Relaxed structures from a DFT study of Al(CH3CH(CH2)CH3)3Cl adsorbed on Al-terminated RuAl(100)

They can include metastable forms and reference structures, such as a clean host or a free molecule. Learned potentials proposed many of the starting structures, and made any amorphous part.

A slab (Al73C12ClH27Ru54), relaxed in rev-vdW-DF2 with the first 72 atoms held:
167
Lattice="12.6974 0 0 0 12.6974 0 0 0 30" pbc="T T F"
Al 0 0 6
Al 4.233 0 6
Al 8.465 0 6
Al 2.116 2.116 6
Al 6.349 2.116 6
Al 10.581 2.116 6
Al 0 4.233 6
Al 4.233 4.233 6
Al 8.465 4.233 6
Al 2.116 6.349 6
Al 6.349 6.349 6
Al 10.581 6.349 6
Al 0 8.465 6
Al 4.233 8.465 6
Al 8.465 8.465 6
Al 2.116 10.581 6
Al 6.349 10.581 6
Al 10.581 10.581 6
Ru 2.116 0 7.496
Ru 6.349 0 7.496
Ru 10.581 0 7.496
Ru 0 2.116 7.496
Ru 4.233 2.116 7.496
Ru 8.465 2.116 7.496
Ru 2.116 4.233 7.496
Ru 6.349 4.233 7.496
Ru 10.581 4.233 7.496
Ru 0 6.349 7.496
Ru 4.233 6.349 7.496
Ru 8.465 6.349 7.496
Ru 2.116 8.465 7.496
Ru 6.349 8.465 7.496
Ru 10.581 8.465 7.496
Ru 0 10.581 7.496
Ru 4.233 10.581 7.496
Ru 8.465 10.581 7.496
Al 0 0 8.993
Al 4.233 0 8.993
Al 8.465 0 8.993
Al 2.116 2.116 8.993
Al 6.349 2.116 8.993
Al 10.581 2.116 8.993
Al 0 4.233 8.993
Al 4.233 4.233 8.993
Al 8.465 4.233 8.993
Al 2.116 6.349 8.993
Al 6.349 6.349 8.993
Al 10.581 6.349 8.993
Al 0 8.465 8.993
Al 4.233 8.465 8.993
Al 8.465 8.465 8.993
Al 2.116 10.581 8.993
Al 6.349 10.581 8.993
Al 10.581 10.581 8.993
Ru 2.116 0 10.489
Ru 6.349 0 10.489
Ru 10.581 0 10.489
Ru 0 2.116 10.489
Ru 4.233 2.116 10.489
Ru 8.465 2.116 10.489
Ru 2.116 4.233 10.489
Ru 6.349 4.233 10.489
Ru 10.581 4.233 10.489
Ru 0 6.349 10.489
Ru 4.233 6.349 10.489
Ru 8.465 6.349 10.489
Ru 2.116 8.465 10.489
Ru 6.349 8.465 10.489
Ru 10.581 8.465 10.489
Ru 0 10.581 10.489
Ru 4.233 10.581 10.489
Ru 8.465 10.581 10.489
Al 4.233 0 11.956
Al 8.464 0 11.955
Al 2.12 2.116 11.953
Al 6.348 2.117 11.957
Al 10.579 2.123 11.957
Al 4.233 4.232 11.957
Al 8.469 4.235 11.966
Al 12.693 4.236 11.96
Al 2.111 6.348 11.959
Al 6.354 6.347 11.958
Al 10.58 6.346 11.97
Al -0.001 8.462 11.956
Al 4.232 8.465 11.954
Al 8.467 8.461 11.958
Al 2.118 10.581 11.954
Al 6.348 10.583 11.954
Al 10.581 10.576 11.956
Al 0.001 12.695 11.952
Ru 2.118 -0.001 13.532
Ru 6.348 0.001 13.531
Ru 0.005 2.116 13.514
Ru 4.235 2.115 13.532
Ru 8.464 2.121 13.527
Ru 2.115 4.232 13.535
Ru 6.355 4.231 13.533
Ru 4.229 6.35 13.532
Ru 8.482 6.341 13.546
Ru 12.683 6.346 13.537
Ru 10.582 8.449 13.532
Ru 2.117 8.465 13.53
Ru 6.348 8.468 13.523
Ru 0.001 10.581 13.528
Ru 4.233 10.581 13.534
Ru 8.464 10.582 13.534
Ru 10.582 12.691 13.527
Ru 10.576 4.251 13.553
Al -0.001 0.005 14.771
Al 4.233 0.002 14.782
Al 8.466 0.012 14.776
Al 2.116 2.116 14.772
Al 6.353 2.118 14.788
Al 10.589 2.122 14.753
Al 4.239 4.232 14.777
Al 8.458 4.23 14.842
Al 12.688 4.229 14.788
Al 2.099 6.347 14.777
Al 6.36 6.349 14.763
Al 4.234 8.464 14.778
Al 8.467 8.456 14.771
Al 12.695 8.46 14.772
Al 2.115 10.581 14.779
Al 6.349 10.582 14.779
Al 10.583 10.563 14.774
Al 10.582 6.348 14.926
H 9.182 3.585 16.738
H 6.895 2.686 16.977
H 12.676 4.096 17.044
H 8.069 5.012 17.024
Cl 10.628 6.575 17.306
C 8.489 4.081 17.46
H 0.601 1.719 17.57
H 2.042 2.788 17.581
C 7.394 3.115 17.895
H 8.735 1.399 18.065
C 1.081 2.567 18.085
C 0.164 3.792 18.114
H 5.851 4.643 18.075
H 11.111 2.546 18.255
H 1.843 5.175 18.287
C 7.96 1.915 18.656
C 11.495 3.47 18.739
C 6.287 3.826 18.673
Al 9.956 4.763 18.712
H 0.275 5.884 18.75
C 0.879 4.967 18.781
H 7.171 1.185 18.896
H 5.477 3.128 18.937
H 1.315 2.245 19.113
H 8.423 2.234 19.605
H 6.679 4.264 19.604
H 11.669 3.177 19.794
H 1.091 4.732 19.837
H 8.434 6.329 19.976
H 11.548 7.234 20.077
C 9.208 5.625 20.343
H 10.111 8.243 20.339
H 8.634 4.818 20.846
C 10.806 7.545 20.83
H 11.798 5.007 21.349
C 10.068 6.334 21.404
H 11.343 8.095 21.619
C 11.053 5.372 22.074
H 9.395 6.712 22.2
H 10.535 4.495 22.492
H 11.598 5.865 22.893

A slab (Al73C12ClH27Ru54), relaxed in rev-vdW-DF2 with the first 72 atoms held:
167
Lattice="12.6974 0 0 0 12.6974 0 0 0 30" pbc="T T F"
Al 0 0 6
Al 4.233 0 6
Al 8.465 0 6
Al 2.116 2.116 6
Al 6.349 2.116 6
Al 10.581 2.116 6
Al 0 4.233 6
Al 4.233 4.233 6
Al 8.465 4.233 6
Al 2.116 6.349 6
Al 6.349 6.349 6
Al 10.581 6.349 6
Al 0 8.465 6
Al 4.233 8.465 6
Al 8.465 8.465 6
Al 2.116 10.581 6
Al 6.349 10.581 6
Al 10.581 10.581 6
Ru 2.116 0 7.496
Ru 6.349 0 7.496
Ru 10.581 0 7.496
Ru 0 2.116 7.496
Ru 4.233 2.116 7.496
Ru 8.465 2.116 7.496
Ru 2.116 4.233 7.496
Ru 6.349 4.233 7.496
Ru 10.581 4.233 7.496
Ru 0 6.349 7.496
Ru 4.233 6.349 7.496
Ru 8.465 6.349 7.496
Ru 2.116 8.465 7.496
Ru 6.349 8.465 7.496
Ru 10.581 8.465 7.496
Ru 0 10.581 7.496
Ru 4.233 10.581 7.496
Ru 8.465 10.581 7.496
Al 0 0 8.993
Al 4.233 0 8.993
Al 8.465 0 8.993
Al 2.116 2.116 8.993
Al 6.349 2.116 8.993
Al 10.581 2.116 8.993
Al 0 4.233 8.993
Al 4.233 4.233 8.993
Al 8.465 4.233 8.993
Al 2.116 6.349 8.993
Al 6.349 6.349 8.993
Al 10.581 6.349 8.993
Al 0 8.465 8.993
Al 4.233 8.465 8.993
Al 8.465 8.465 8.993
Al 2.116 10.581 8.993
Al 6.349 10.581 8.993
Al 10.581 10.581 8.993
Ru 2.116 0 10.489
Ru 6.349 0 10.489
Ru 10.581 0 10.489
Ru 0 2.116 10.489
Ru 4.233 2.116 10.489
Ru 8.465 2.116 10.489
Ru 2.116 4.233 10.489
Ru 6.349 4.233 10.489
Ru 10.581 4.233 10.489
Ru 0 6.349 10.489
Ru 4.233 6.349 10.489
Ru 8.465 6.349 10.489
Ru 2.116 8.465 10.489
Ru 6.349 8.465 10.489
Ru 10.581 8.465 10.489
Ru 0 10.581 10.489
Ru 4.233 10.581 10.489
Ru 8.465 10.581 10.489
Al 0.004 -0.001 11.958
Al 8.46 -0.001 11.959
Al 2.117 2.113 11.957
Al 6.349 2.114 11.956
Al 10.58 2.117 11.954
Al -0.001 4.235 11.955
Al 4.232 4.228 11.956
Al 8.466 4.233 11.955
Al 2.115 6.349 11.955
Al 6.35 6.348 11.953
Al 10.581 6.349 11.956
Al -0.001 8.465 11.956
Al 4.232 8.472 11.957
Al 8.468 8.465 11.954
Al 2.12 10.584 11.964
Al 6.345 10.584 11.96
Al 10.58 10.581 11.957
Al 4.231 12.694 11.969
Ru 10.577 0.001 13.532
Ru 4.232 2.103 13.528
Ru 8.466 2.117 13.53
Ru 12.695 2.12 13.521
Ru 2.115 4.234 13.534
Ru 6.35 4.233 13.528
Ru 10.581 4.233 13.534
Ru 4.233 6.343 13.528
Ru 8.466 6.349 13.534
Ru 12.696 6.349 13.532
Ru 2.115 8.47 13.525
Ru 6.354 8.466 13.518
Ru 10.582 8.464 13.533
Ru 0.004 10.58 13.53
Ru 8.462 10.581 13.537
Ru 2.13 12.691 13.544
Ru 6.334 12.695 13.535
Ru 4.227 10.599 13.552
Al 0.01 0.002 14.763
Al 8.447 -0.001 14.778
Al 2.117 2.107 14.771
Al 6.345 2.112 14.769
Al 10.583 2.116 14.779
Al 0 4.233 14.78
Al 4.233 4.214 14.774
Al 8.463 4.232 14.779
Al 2.116 6.361 14.776
Al 6.347 6.354 14.774
Al 10.582 6.351 14.782
Al 0.004 8.468 14.786
Al 4.239 8.472 14.755
Al 8.464 8.465 14.777
Al 2.107 10.579 14.835
Al 6.338 10.581 14.792
Al 10.588 10.581 14.778
Al 4.231 0.001 14.917
H 2.812 9.948 16.742
H 0.527 9.012 16.949
H 1.642 11.339 16.974
H 6.238 10.574 17.169
Cl 4.287 0.238 17.278
C 2.09 10.437 17.441
H 6.89 8.203 17.652
H 8.312 9.29 17.721
C 1.021 9.439 17.872
H 2.402 7.752 18.008
H 1.412 0.634 18.135
H 12.145 10.933 18.095
C 7.346 9.044 18.199
C 6.409 10.255 18.235
H 4.693 8.956 18.403
H 8.051 11.68 18.461
C 1.62 8.242 18.611
C 12.596 10.105 18.666
Al 3.503 11.194 18.703
H 0.848 7.492 18.844
C 5.041 9.911 18.847
H 11.801 9.383 18.907
C 7.091 11.427 18.942
H 6.463 12.329 18.942
H 0.799 2.055 19.011
C 1.163 1.022 19.136
H 7.56 8.699 19.224
H 0.327 0.421 19.532
H 3.175 1.568 19.621
H 2.081 8.558 19.562
H 0.282 10.522 19.611
H 5.203 9.681 19.92
H 7.302 11.16 19.99
C 2.366 0.97 20.083
C 2.894 12.232 20.287
H 2.11 11.642 20.805
H 3.737 12.266 21.004
H 1.677 2.675 21.28
C 2.008 1.632 21.418
H 1.191 1.082 21.914
H 2.87 1.636 22.102

A slab (Al73C12ClH27Ru54), relaxed in rev-vdW-DF2 with the first 72 atoms held:
167
Lattice="12.6974 0 0 0 12.6974 0 0 0 30" pbc="T T F"
Al 0 0 6
Al 4.233 0 6
Al 8.465 0 6
Al 2.116 2.116 6
Al 6.349 2.116 6
Al 10.581 2.116 6
Al 0 4.233 6
Al 4.233 4.233 6
Al 8.465 4.233 6
Al 2.116 6.349 6
Al 6.349 6.349 6
Al 10.581 6.349 6
Al 0 8.465 6
Al 4.233 8.465 6
Al 8.465 8.465 6
Al 2.116 10.581 6
Al 6.349 10.581 6
Al 10.581 10.581 6
Ru 2.116 0 7.496
Ru 6.349 0 7.496
Ru 10.581 0 7.496
Ru 0 2.116 7.496
Ru 4.233 2.116 7.496
Ru 8.465 2.116 7.496
Ru 2.116 4.233 7.496
Ru 6.349 4.233 7.496
Ru 10.581 4.233 7.496
Ru 0 6.349 7.496
Ru 4.233 6.349 7.496
Ru 8.465 6.349 7.496
Ru 2.116 8.465 7.496
Ru 6.349 8.465 7.496
Ru 10.581 8.465 7.496
Ru 0 10.581 7.496
Ru 4.233 10.581 7.496
Ru 8.465 10.581 7.496
Al 0 0 8.993
Al 4.233 0 8.993
Al 8.465 0 8.993
Al 2.116 2.116 8.993
Al 6.349 2.116 8.993
Al 10.581 2.116 8.993
Al 0 4.233 8.993
Al 4.233 4.233 8.993
Al 8.465 4.233 8.993
Al 2.116 6.349 8.993
Al 6.349 6.349 8.993
Al 10.581 6.349 8.993
Al 0 8.465 8.993
Al 4.233 8.465 8.993
Al 8.465 8.465 8.993
Al 2.116 10.581 8.993
Al 6.349 10.581 8.993
Al 10.581 10.581 8.993
Ru 2.116 0 10.489
Ru 6.349 0 10.489
Ru 10.581 0 10.489
Ru 0 2.116 10.489
Ru 4.233 2.116 10.489
Ru 8.465 2.116 10.489
Ru 2.116 4.233 10.489
Ru 6.349 4.233 10.489
Ru 10.581 4.233 10.489
Ru 0 6.349 10.489
Ru 4.233 6.349 10.489
Ru 8.465 6.349 10.489
Ru 2.116 8.465 10.489
Ru 6.349 8.465 10.489
Ru 10.581 8.465 10.489
Ru 0 10.581 10.489
Ru 4.233 10.581 10.489
Ru 8.465 10.581 10.489
Al 0 0 11.956
Al 4.232 -0.001 11.954
Al 8.465 -0.001 11.953
Al 2.114 2.116 11.952
Al 6.349 2.127 11.959
Al 10.583 2.117 11.953
Al 4.238 4.236 11.962
Al 8.457 4.235 11.963
Al 12.696 4.233 11.956
Al 2.121 6.35 11.959
Al 6.348 6.345 11.972
Al 10.576 6.348 11.96
Al 0 8.465 11.955
Al 4.231 8.46 11.957
Al 8.465 8.461 11.956
Al 2.115 10.582 11.955
Al 6.348 10.58 11.956
Al 10.582 10.582 11.955
Ru 2.115 0.001 13.531
Ru 10.581 0.001 13.531
Ru 4.23 2.118 13.517
Ru 8.468 2.118 13.517
Ru 12.695 2.116 13.533
Ru 2.12 4.233 13.525
Ru 10.575 4.232 13.532
Ru 4.247 6.342 13.548
Ru 8.449 6.343 13.542
Ru 12.696 6.35 13.536
Ru 2.114 8.466 13.529
Ru 6.348 8.454 13.522
Ru 10.582 8.466 13.528
Ru 0 10.582 13.535
Ru 4.231 10.584 13.53
Ru 8.466 10.584 13.529
Ru 6.348 12.695 13.533
Ru 6.344 4.255 13.567
Al 0 0.004 14.782
Al 4.232 0.011 14.777
Al 8.464 0.01 14.776
Al 2.119 2.121 14.771
Al 6.351 2.126 14.76
Al 10.576 2.118 14.778
Al 0.002 4.232 14.772
Al 4.225 4.226 14.818
Al 8.457 4.224 14.809
Al 2.13 6.345 14.774
Al 10.563 6.347 14.777
Al -0.001 8.465 14.78
Al 4.236 8.46 14.769
Al 8.461 8.461 14.766
Al 2.117 10.583 14.779
Al 6.349 10.563 14.773
Al 10.579 10.582 14.778
Al 6.348 6.366 14.933
H 4.63 3.45 16.889
H 8.248 4.406 17.125
H 2.25 2.213 17.3
Cl 6.377 6.761 17.271
H 7.543 2.803 17.444
H 3.797 4.932 17.481
H 10.598 3.669 17.609
H 10.007 1.998 17.836
C 4.4 4.058 17.801
H 1.624 3.762 17.933
C 7.81 3.763 17.935
H 4.513 1.302 18.128
C 2.174 2.848 18.208
C 10.198 2.958 18.352
Al 6.15 4.75 18.526
C 3.573 3.166 18.744
H 1.569 2.283 18.937
C 8.903 3.487 18.98
C 4.327 1.871 19.058
H 10.981 2.78 19.107
H 3.832 6.588 19.179
H 5.306 2.069 19.523
H 9.146 4.441 19.488
H 8.116 1.547 19.569
H 3.757 1.221 19.74
H 3.438 3.721 19.692
C 8.392 2.506 20.039
H 5.939 7.559 20.07
C 3.952 6.782 20.256
C 6.108 5.431 20.397
H 3.47 7.747 20.479
H 7.504 2.896 20.559
C 5.426 6.786 20.673
H 9.16 2.299 20.799
H 7.149 5.478 20.772
H 3.398 5.999 20.804
H 5.615 4.663 21.03
C 5.555 7.19 22.146
H 5.101 8.175 22.341
H 6.611 7.235 22.454
H 5.052 6.452 22.793

A slab (Al73C12ClH27Ru54), relaxed in rev-vdW-DF2 with the first 72 atoms held:
167
Lattice="12.6974 0 0 0 12.6974 0 0 0 30" pbc="T T F"
Al 0 0 6
Al 4.233 0 6
Al 8.465 0 6
Al 2.116 2.116 6
Al 6.349 2.116 6
Al 10.581 2.116 6
Al 0 4.233 6
Al 4.233 4.233 6
Al 8.465 4.233 6
Al 2.116 6.349 6
Al 6.349 6.349 6
Al 10.581 6.349 6
Al 0 8.465 6
Al 4.233 8.465 6
Al 8.465 8.465 6
Al 2.116 10.581 6
Al 6.349 10.581 6
Al 10.581 10.581 6
Ru 2.116 0 7.496
Ru 6.349 0 7.496
Ru 10.581 0 7.496
Ru 0 2.116 7.496
Ru 4.233 2.116 7.496
Ru 8.465 2.116 7.496
Ru 2.116 4.233 7.496
Ru 6.349 4.233 7.496
Ru 10.581 4.233 7.496
Ru 0 6.349 7.496
Ru 4.233 6.349 7.496
Ru 8.465 6.349 7.496
Ru 2.116 8.465 7.496
Ru 6.349 8.465 7.496
Ru 10.581 8.465 7.496
Ru 0 10.581 7.496
Ru 4.233 10.581 7.496
Ru 8.465 10.581 7.496
Al 0 0 8.993
Al 4.233 0 8.993
Al 8.465 0 8.993
Al 2.116 2.116 8.993
Al 6.349 2.116 8.993
Al 10.581 2.116 8.993
Al 0 4.233 8.993
Al 4.233 4.233 8.993
Al 8.465 4.233 8.993
Al 2.116 6.349 8.993
Al 6.349 6.349 8.993
Al 10.581 6.349 8.993
Al 0 8.465 8.993
Al 4.233 8.465 8.993
Al 8.465 8.465 8.993
Al 2.116 10.581 8.993
Al 6.349 10.581 8.993
Al 10.581 10.581 8.993
Ru 2.116 0 10.489
Ru 6.349 0 10.489
Ru 10.581 0 10.489
Ru 0 2.116 10.489
Ru 4.233 2.116 10.489
Ru 8.465 2.116 10.489
Ru 2.116 4.233 10.489
Ru 6.349 4.233 10.489
Ru 10.581 4.233 10.489
Ru 0 6.349 10.489
Ru 4.233 6.349 10.489
Ru 8.465 6.349 10.489
Ru 2.116 8.465 10.489
Ru 6.349 8.465 10.489
Ru 10.581 8.465 10.489
Ru 0 10.581 10.489
Ru 4.233 10.581 10.489
Ru 8.465 10.581 10.489
Al 0 0.003 11.954
Al 8.466 0.001 11.955
Al 2.116 2.116 11.957
Al 6.349 2.115 11.954
Al 10.581 2.116 11.956
Al 0 4.232 11.956
Al 4.232 4.237 11.958
Al 8.467 4.232 11.955
Al 6.345 6.35 11.957
Al 10.581 6.348 11.955
Al 2.119 6.352 11.963
Al 0.006 8.464 11.957
Al 4.23 8.463 11.969
Al 8.461 8.464 11.957
Al 2.119 10.578 11.96
Al 6.347 10.581 11.956
Al 10.58 10.582 11.953
Al 4.232 12.693 11.959
Ru 6.349 0.001 13.53
Ru 10.581 0.001 13.534
Ru -0.001 2.117 13.533
Ru 4.234 2.113 13.534
Ru 8.465 2.116 13.534
Ru 2.115 4.236 13.53
Ru 6.352 4.231 13.523
Ru 10.582 4.231 13.532
Ru 0.005 6.348 13.525
Ru 8.466 6.348 13.534
Ru 4.227 6.364 13.545
Ru 2.133 8.46 13.549
Ru 6.334 8.465 13.53
Ru 10.576 8.466 13.529
Ru 0.001 10.586 13.518
Ru 4.23 10.567 13.533
Ru 8.465 10.582 13.528
Ru 2.116 12.695 13.537
Al 0 -0.001 14.776
Al 2.116 2.123 14.778
Al 6.348 2.118 14.779
Al 10.583 2.117 14.783
Al 0.003 4.237 14.786
Al 4.233 4.244 14.764
Al 8.465 4.233 14.78
Al 2.115 6.34 14.829
Al 10.593 6.349 14.775
Al 6.34 6.351 14.772
Al 0.008 8.471 14.756
Al 8.446 8.466 14.774
Al 2.115 10.571 14.791
Al 6.343 10.578 14.769
Al 10.586 10.58 14.774
Al 4.231 12.679 14.777
Al 8.464 12.696 14.779
Al 4.231 8.465 14.919
H 1.558 7.038 16.742
H 0.534 4.783 16.951
H 2.871 5.811 17.074
H 2.085 10.484 17.156
Cl 4.438 8.543 17.272
C 1.973 6.314 17.488
H 12.408 11.128 17.635
H 0.791 12.557 17.691
H 11.958 6.749 17.822
C 0.9 5.306 17.883
H 5.003 5.768 18.221
C 1.766 10.663 18.221
C 0.55 11.594 18.178
H 2.331 3.717 18.325
H 0.474 8.944 18.4
H 3.181 12.315 18.435
C 12.369 5.977 18.495
H 11.574 5.243 18.697
Al 2.71 7.757 18.727
C 1.451 4.2 18.782
C 1.427 9.299 18.844
H 3.839 10.733 18.924
C 2.934 11.357 18.922
H 0.691 3.425 18.965
C 5.524 5.766 19.192
H 6.248 6.599 19.175
H 0.204 11.815 19.201
H 6.093 4.825 19.267
H 12.625 6.47 19.448
H 1.762 4.609 19.756
H 1.191 9.47 19.915
H 2.667 11.573 19.97
H 3.825 5.086 20.296
C 3.769 7.245 20.326
C 4.551 5.917 20.366
H 4.483 8.077 20.502
H 3.088 7.279 21.2
H 5.821 4.781 21.75
C 5.303 5.752 21.692
H 6.06 6.546 21.804
H 4.616 5.824 22.549
